Relaxed structures: P42/mnm GeO2(110) on Fdd2 Ba3P4(010)

5 cells of GeO2(110) on 2 of Ba3P4(010), with [1-10] along [001]; the film is strained by +3.1% and −0.6% in the plane and −0.9% along its normal. The learned potential PET-MAD placed the film on the substrate, for up to three pairs of terminations. DFT then relaxed up to 6 Å on each side of the interface, with the rest of the substrate held and the rest of the film rigid, and the same atoms of each slab alone.

The interface (30 Ba, 60 Ge, 120 O and 40 P atoms), relaxed in r2SCAN+rVV10:
250
Lattice="6.1838 0 0 0 14.8237 0 0 0 53.76" pbc="T T F"
Ba 1.754 3.88 6.526
Ba 4.846 11.292 6.526
P 4.825 5.068 6.594
P 1.734 12.479 6.594
P 3.07 1.131 7.869
P 6.146 6.246 7.925
P 6.162 8.542 7.869
P 3.054 13.658 7.925
Ba 3.134 7.273 8.156
Ba 0.042 14.685 8.156
P 1.713 2.287 9.268
P 4.805 9.699 9.268
Ba 4.762 3.569 9.469
Ba 1.67 10.981 9.469
Ba 0.053 7.348 11.022
Ba 3.145 14.76 11.022
P 3.228 5.961 11.127
P 0.136 13.373 11.127
Ba 1.549 3.706 12.532
P 4.6 4.859 12.476
Ba 4.641 11.118 12.532
P 1.508 12.271 12.476
P 4.6 2.552 12.589
P 1.508 9.964 12.589
P 3.222 1.435 13.925
P 0.13 8.847 13.925
Ba 0.053 0.078 14.01
Ba 3.145 7.49 14.01
Ba 4.691 3.784 15.609
Ba 1.599 11.195 15.609
P 1.676 5.141 15.694
P 4.768 12.553 15.694
P 3.054 6.258 17.03
P 6.146 13.67 17.03
Ba 3.095 0 17.087
P 6.146 1.154 17.143
Ba 0.003 7.412 17.087
P 3.054 8.565 17.143
P 4.768 2.271 18.48
P 1.676 9.683 18.48
Ba 1.599 3.628 18.564
Ba 4.691 11.04 18.564
P 0.13 5.977 20.248
Ba 3.145 7.334 20.163
P 3.222 13.389 20.248
Ba 0.053 14.746 20.163
Ba 4.641 3.706 21.641
P 1.508 4.859 21.584
Ba 1.549 11.118 21.641
P 4.6 12.271 21.584
P 1.508 2.552 21.697
P 4.6 9.964 21.697
P 0.147 1.427 23.006
P 3.184 8.805 22.991
Ba 3.161 0.097 23.269
Ba 6.146 7.376 23.297
Ba 1.454 3.924 24.56
Ba 4.753 10.842 24.74
P 1.66 12.499 24.831
P 4.537 4.966 24.882
P 3.303 13.174 26.065
P 5.852 5.935 26.365
P 5.995 8.129 26.536
P 3.58 0.395 26.682
P 2.141 1.826 26.692
Ba 2.782 6.672 27.329
Ba 1.736 10.478 27.366
Ba 0.283 13.963 27.414
Ba 5.359 3.057 27.646
P 4.62 9.302 27.792
O 1.263 3.319 29.299
O 1.291 12.056 29.328
O 1.259 0.246 29.434
O 1.328 6.187 29.361
O 1.352 9.111 29.434
Ge 4.296 0.196 30.201
Ge 4.506 9.128 30.295
O 5.558 2.003 30.35
O 3.245 4.731 30.42
O 5.544 4.749 30.433
O 3.277 7.56 30.363
O 3.257 10.642 30.4
O 5.587 13.383 30.41
Ge 1.272 1.814 30.49
O 3.139 1.92 30.485
Ge 1.297 4.721 30.479
Ge 1.337 7.634 30.546
O 5.63 7.588 30.545
O 3.176 13.425 30.527
Ge 1.325 10.606 30.593
O 5.622 10.628 30.598
Ge 1.301 13.543 30.588
Ge 4.33 3.246 30.832
Ge 4.441 6.191 30.794
Ge 4.403 12.053 30.791
O 1.261 0.25 31.788
O 1.275 3.275 31.782
O 1.339 6.166 31.796
O 1.37 9.112 31.822
O 1.316 12.057 31.824
O 4.397 0.244 32.434
O 4.373 9.121 32.43
O 4.395 3.251 32.573
O 4.377 6.156 32.551
O 4.383 12.081 32.554
Ge 1.291 0.24 33.657
O 0.086 1.735 33.683
O 2.5 1.735 33.676
Ge 4.385 1.666 33.678
Ge 1.291 3.212 33.676
O 0.086 4.698 33.702
O 2.505 4.687 33.71
Ge 1.303 6.166 33.688
O 0.092 7.642 33.683
O 2.507 7.641 33.706
Ge 4.391 7.701 33.683
Ge 1.305 9.128 33.688
O 0.095 10.601 33.688
O 2.505 10.607 33.704
Ge 4.392 10.586 33.708
Ge 1.299 12.092 33.705
O 0.089 13.571 33.683
O 2.499 13.579 33.69
Ge 4.386 13.615 33.689
Ge 4.387 4.691 33.816
O 4.387 0.24 34.897
O 4.387 3.205 34.897
O 4.387 6.17 34.897
O 4.387 9.134 34.897
O 4.387 12.099 34.897
O 1.297 0.24 35.58
O 1.297 3.205 35.58
O 1.297 6.169 35.58
O 1.297 9.134 35.58
O 1.297 12.099 35.58
Ge 4.388 0.239 36.781
Ge 1.296 1.722 36.781
O 3.186 1.717 36.782
O 5.59 1.728 36.779
Ge 4.388 3.203 36.781
Ge 1.296 4.687 36.781
O 3.186 4.682 36.782
O 5.59 4.693 36.779
Ge 4.388 6.168 36.781
O 3.186 7.647 36.782
Ge 1.296 7.652 36.781
O 5.59 7.658 36.779
Ge 4.388 9.133 36.781
Ge 1.296 10.616 36.781
O 3.186 10.612 36.782
O 5.59 10.623 36.779
Ge 4.388 12.098 36.781
Ge 1.296 13.581 36.781
O 3.186 13.576 36.782
O 5.59 13.587 36.779
O 1.295 0.24 37.981
O 1.295 3.205 37.981
O 1.295 6.17 37.981
O 1.295 9.134 37.981
O 1.295 12.099 37.981
O 4.388 0.24 38.665
O 4.388 3.205 38.665
O 4.388 6.169 38.665
O 4.388 9.134 38.665
O 4.388 12.099 38.665
Ge 1.296 0.239 39.865
O 0.094 1.717 39.867
O 2.498 1.728 39.864
Ge 4.388 1.722 39.866
Ge 1.296 3.203 39.865
O 0.094 4.682 39.867
O 2.498 4.693 39.864
Ge 4.388 4.687 39.866
Ge 1.296 6.168 39.865
O 0.094 7.647 39.867
O 2.498 7.658 39.864
Ge 4.388 7.652 39.866
Ge 1.296 9.133 39.865
O 0.094 10.612 39.867
O 2.498 10.623 39.864
Ge 4.388 10.616 39.866
Ge 1.296 12.098 39.865
O 0.094 13.576 39.867
O 2.498 13.587 39.864
Ge 4.388 13.581 39.866
O 4.387 0.24 41.066
O 4.387 3.205 41.066
O 4.387 6.17 41.066
O 4.387 9.134 41.066
O 4.387 12.099 41.066
O 1.297 0.24 41.749
O 1.297 3.205 41.749
O 1.297 6.169 41.749
O 1.297 9.134 41.749
O 1.297 12.099 41.749
Ge 1.295 1.722 42.891
O 3.168 1.722 42.944
O 5.607 1.722 42.941
Ge 1.295 4.686 42.891
O 3.168 4.687 42.944
O 5.607 4.687 42.941
Ge 1.295 7.651 42.891
O 3.168 7.652 42.944
O 5.607 7.652 42.941
Ge 1.295 10.616 42.891
O 3.168 10.616 42.944
O 5.607 10.616 42.941
Ge 1.295 13.581 42.891
O 3.168 13.581 42.944
O 5.607 13.581 42.941
Ge 4.388 0.239 42.996
Ge 4.388 3.203 42.996
Ge 4.388 6.168 42.996
Ge 4.388 9.133 42.996
Ge 4.388 12.098 42.996
O 1.295 0.24 44.124
O 1.295 3.205 44.124
O 1.295 6.17 44.124
O 1.295 9.134 44.124
O 1.295 12.099 44.124
O 4.389 0.239 44.85
O 4.389 3.204 44.85
O 4.389 6.169 44.85
O 4.389 9.133 44.85
O 4.389 12.098 44.85
Ge 1.295 0.24 45.91
Ge 1.295 3.205 45.91
Ge 1.295 6.17 45.91
Ge 1.295 9.134 45.91
Ge 1.295 12.099 45.91
O 0.149 1.724 46.197
O 2.442 1.724 46.197
Ge 4.388 1.724 46.225
O 0.149 4.689 46.197
O 2.442 4.689 46.197
Ge 4.388 4.689 46.225
O 0.149 7.654 46.197
O 2.442 7.654 46.197
Ge 4.388 7.653 46.225
O 0.149 10.618 46.197
O 2.442 10.618 46.197
Ge 4.388 10.618 46.225
O 0.149 13.583 46.197
O 2.442 13.583 46.197
Ge 4.388 13.583 46.225
O 4.387 0.241 47.273
O 4.387 3.206 47.273
O 4.387 6.171 47.273
O 4.387 9.135 47.273
O 4.387 12.1 47.273

The strained slab of P42/mnm GeO2(110) alone (60 Ge and 120 O atoms), relaxed in r2SCAN+rVV10:
180
Lattice="6.1838 0 0 0 14.8237 0 0 0 32" pbc="T T F"
O 1.248 3.182 7.046
O 1.246 6.147 7.045
O 1.246 9.111 7.044
O 1.251 0.217 7.05
O 1.249 12.076 7.051
Ge 1.248 1.701 8.09
O 3.19 1.698 8.143
O 5.489 1.698 8.143
Ge 1.248 4.665 8.088
O 3.19 4.664 8.144
O 5.489 4.663 8.143
Ge 1.246 7.629 8.089
O 3.189 7.63 8.147
O 5.488 7.629 8.144
Ge 1.248 10.592 8.09
O 3.19 10.594 8.147
O 5.49 10.595 8.145
Ge 1.248 13.559 8.091
O 3.19 13.556 8.145
O 5.489 13.558 8.146
Ge 4.338 0.216 8.416
Ge 4.338 3.18 8.415
Ge 4.34 6.146 8.415
Ge 4.34 9.112 8.417
Ge 4.339 12.075 8.418
O 1.246 0.217 9.469
O 1.248 3.183 9.469
O 1.248 6.146 9.47
O 1.246 9.11 9.471
O 1.247 12.075 9.469
O 4.338 0.216 10.201
O 4.338 3.181 10.2
O 4.339 6.146 10.2
O 4.338 9.111 10.201
O 4.337 12.077 10.202
Ge 1.248 0.216 11.317
Ge 1.249 3.179 11.318
Ge 1.248 6.145 11.319
Ge 1.249 9.109 11.319
Ge 1.25 12.074 11.318
O 0.029 1.697 11.378
O 2.467 1.696 11.379
Ge 4.34 1.699 11.428
O 0.03 4.662 11.379
O 2.466 4.662 11.375
Ge 4.339 4.663 11.428
O 0.03 7.627 11.381
O 2.466 7.627 11.376
Ge 4.339 7.628 11.428
O 0.031 10.592 11.378
O 2.468 10.591 11.38
Ge 4.341 10.593 11.428
O 0.03 13.556 11.374
O 2.466 13.557 11.379
Ge 4.339 13.558 11.429
O 4.342 0.216 12.574
O 4.342 3.181 12.574
O 4.342 6.146 12.574
O 4.342 9.111 12.574
O 4.342 12.075 12.574
O 1.251 0.216 13.257
O 1.251 3.181 13.257
O 1.251 6.146 13.257
O 1.251 9.11 13.257
O 1.251 12.075 13.257
Ge 4.343 0.215 14.458
Ge 1.251 1.698 14.458
O 3.141 1.694 14.459
O 5.545 1.705 14.456
Ge 4.343 3.18 14.458
Ge 1.251 4.663 14.458
O 3.141 4.658 14.459
O 5.545 4.669 14.456
Ge 4.343 6.144 14.458
Ge 1.251 7.628 14.458
O 3.141 7.623 14.459
O 5.545 7.634 14.456
Ge 4.343 9.109 14.458
Ge 1.251 10.592 14.458
O 3.141 10.588 14.459
O 5.545 10.599 14.456
Ge 4.343 12.074 14.458
Ge 1.251 13.557 14.458
O 3.141 13.552 14.459
O 5.545 13.563 14.456
O 1.25 0.216 15.659
O 1.25 3.181 15.659
O 1.25 6.146 15.659
O 1.25 9.111 15.659
O 1.25 12.075 15.659
O 4.343 0.216 16.342
O 4.343 3.181 16.342
O 4.343 6.146 16.342
O 4.343 9.11 16.342
O 4.343 12.075 16.342
Ge 1.251 0.215 17.543
O 0.049 1.694 17.544
O 2.453 1.705 17.541
Ge 4.343 1.698 17.543
Ge 1.251 3.18 17.543
O 0.049 4.658 17.544
O 2.453 4.669 17.541
Ge 4.343 4.663 17.543
Ge 1.251 6.144 17.543
O 0.049 7.623 17.544
O 2.453 7.634 17.541
Ge 4.343 7.628 17.543
Ge 1.251 9.109 17.543
O 0.049 10.588 17.544
O 2.453 10.599 17.541
Ge 4.343 10.592 17.543
Ge 1.251 12.074 17.543
O 0.049 13.552 17.544
O 2.453 13.563 17.541
Ge 4.343 13.557 17.543
O 4.342 0.216 18.743
O 4.342 3.181 18.743
O 4.342 6.146 18.743
O 4.342 9.111 18.743
O 4.342 12.075 18.743
O 1.251 0.216 19.427
O 1.251 3.181 19.427
O 1.251 6.146 19.427
O 1.251 9.11 19.427
O 1.251 12.075 19.427
Ge 1.25 1.698 20.568
O 3.123 1.698 20.621
O 5.562 1.698 20.618
Ge 1.25 4.663 20.568
O 3.123 4.663 20.621
O 5.562 4.663 20.618
Ge 1.25 7.627 20.568
O 3.123 7.628 20.621
O 5.562 7.628 20.618
Ge 1.25 10.592 20.568
O 3.123 10.592 20.621
O 5.562 10.592 20.618
Ge 1.25 13.557 20.568
O 3.123 13.557 20.621
O 5.562 13.557 20.618
Ge 4.342 0.215 20.673
Ge 4.342 3.18 20.673
Ge 4.342 6.144 20.673
Ge 4.342 9.109 20.673
Ge 4.342 12.074 20.673
O 1.25 0.216 21.801
O 1.25 3.181 21.801
O 1.25 6.146 21.801
O 1.25 9.111 21.801
O 1.25 12.075 21.801
O 4.344 0.216 22.527
O 4.344 3.18 22.527
O 4.344 6.145 22.527
O 4.344 9.11 22.527
O 4.344 12.075 22.527
Ge 1.25 0.216 23.587
Ge 1.25 3.181 23.587
Ge 1.25 6.146 23.587
Ge 1.25 9.111 23.587
Ge 1.25 12.075 23.587
O 0.104 1.7 23.874
O 2.397 1.7 23.874
Ge 4.343 1.7 23.902
O 0.104 4.665 23.874
O 2.397 4.665 23.874
Ge 4.343 4.665 23.902
O 0.104 7.63 23.874
O 2.397 7.63 23.874
Ge 4.343 7.629 23.902
O 0.104 10.594 23.874
O 2.397 10.595 23.874
Ge 4.343 10.594 23.902
O 0.104 13.559 23.874
O 2.397 13.559 23.874
Ge 4.343 13.559 23.902
O 4.342 0.217 24.951
O 4.342 3.182 24.951
O 4.342 6.147 24.951
O 4.342 9.112 24.951
O 4.342 12.076 24.951
